Relaxed structures: P-6m2 MoP(0001) on P63/mmc Ti3Al(0001)

3 cells of MoP(0001) on 1 of Ti3Al(0001), with [1-100] along [11-20]; the film is strained by +2.6% and +2.6% in the plane and −1.5% along its normal. The learned potential PET-MAD placed the film on the substrate, for up to three pairs of terminations. DFT then relaxed up to 6 Å on each side of the interface, with the rest of the substrate held and the rest of the film rigid, and the same atoms of each slab alone.

The strained slab of P-6m2 MoP(0001) alone (12 Mo and 12 P atoms), relaxed in r2SCAN+rVV10:
24
Lattice="5.7405 0 0 -2.8702 4.9714 0 0 0 24" pbc="T T F"
Mo 1.881 0.002 6.616
Mo 4.752 1.659 6.616
Mo 1.881 3.316 6.616
P 0.923 1.655 7.97
P 3.793 3.312 7.97
P 0.923 4.969 7.97
Mo 1.883 0.005 9.629
Mo 4.754 1.662 9.629
Mo 1.883 3.32 9.629
P 3.798 0.006 11.177
P 0.927 1.664 11.177
P 3.798 3.321 11.177
Mo 1.883 0.004 12.749
Mo 4.753 1.662 12.749
Mo 1.883 3.319 12.749
P 3.796 0.005 14.316
P 0.926 1.662 14.316
P 3.796 3.319 14.316
Mo 4.752 1.656 15.891
Mo 1.882 3.313 15.891
Mo -0.988 4.97 15.891
P 0.925 1.653 17.423
P 3.795 3.31 17.423
P 0.925 4.968 17.423

The interface (5 Al, 12 Mo, 12 P and 15 Ti atoms), relaxed in r2SCAN+rVV10:
44
Lattice="5.7405 0 0 -2.8702 4.9714 0 0 0 35.84" pbc="T T F"
Al -0.004 3.312 6.883
Ti 1.517 0.874 6.989
Ti 4.214 0.877 6.983
Ti 2.867 3.208 6.986
Ti 0.002 1.684 9.212
Ti -1.413 4.133 9.214
Ti 1.416 4.131 9.211
Al 2.871 1.658 9.268
Ti 1.465 0.846 11.553
Ti 4.276 0.846 11.553
Al 0 3.314 11.553
Ti 2.87 3.28 11.553
Ti -0.024 1.65 13.858
Al 2.867 1.658 13.884
Ti 1.444 4.13 13.86
Ti -1.433 4.162 13.855
Al -0.005 3.309 15.902
Ti 4.211 0.769 16.203
Ti 1.427 0.926 16.194
Ti 2.959 3.268 16.197
P -0.004 0.01 18.096
P 2.868 1.667 18.118
P -0.004 3.33 18.205
Mo 3.85 0.045 19.66
Mo 0.967 1.63 19.658
Mo 3.781 3.332 19.659
P -0.003 0.013 21.24
P 2.866 1.67 21.236
P -0.004 3.328 21.196
Mo 3.822 0.012 22.782
Mo 0.953 1.671 22.783
Mo -1.917 3.328 22.783
P -0.003 0.014 24.363
P 2.867 1.671 24.363
P -0.003 3.328 24.363
Mo 3.824 0.014 25.919
Mo 0.954 1.671 25.919
Mo -1.916 3.328 25.919
P -0.002 0.015 27.565
P 2.868 1.672 27.565
P -0.002 3.329 27.565
Mo 3.826 0.014 28.953
Mo 0.956 1.672 28.953
Mo -1.915 3.329 28.953

The strained slab of P-6m2 MoP(0001) alone (12 Mo and 12 P atoms), relaxed in r2SCAN+rVV10:
24
Lattice="5.7405 0 0 -2.8702 4.9714 0 0 0 24" pbc="T T F"
P 5.729 0.006 6.605
P 2.859 1.663 6.605
P -0.011 3.32 6.605
Mo 3.817 0.009 8.107
Mo 0.947 1.666 8.107
Mo 3.817 3.323 8.107
P 5.731 0.009 9.719
P 2.861 1.666 9.719
P -0.009 3.324 9.719
Mo 3.818 0.01 11.262
Mo 0.948 1.667 11.262
Mo 3.818 3.325 11.262
P 5.732 0.012 12.833
P 2.862 1.669 12.833
P -0.008 3.326 12.833
Mo 3.82 0.012 14.389
Mo 0.949 1.669 14.389
Mo -1.921 3.326 14.389
P -0.006 0.013 16.035
P 2.864 1.67 16.035
P -0.007 3.327 16.035
Mo 3.821 0.013 17.422
Mo 0.951 1.67 17.422
Mo -1.919 3.327 17.422
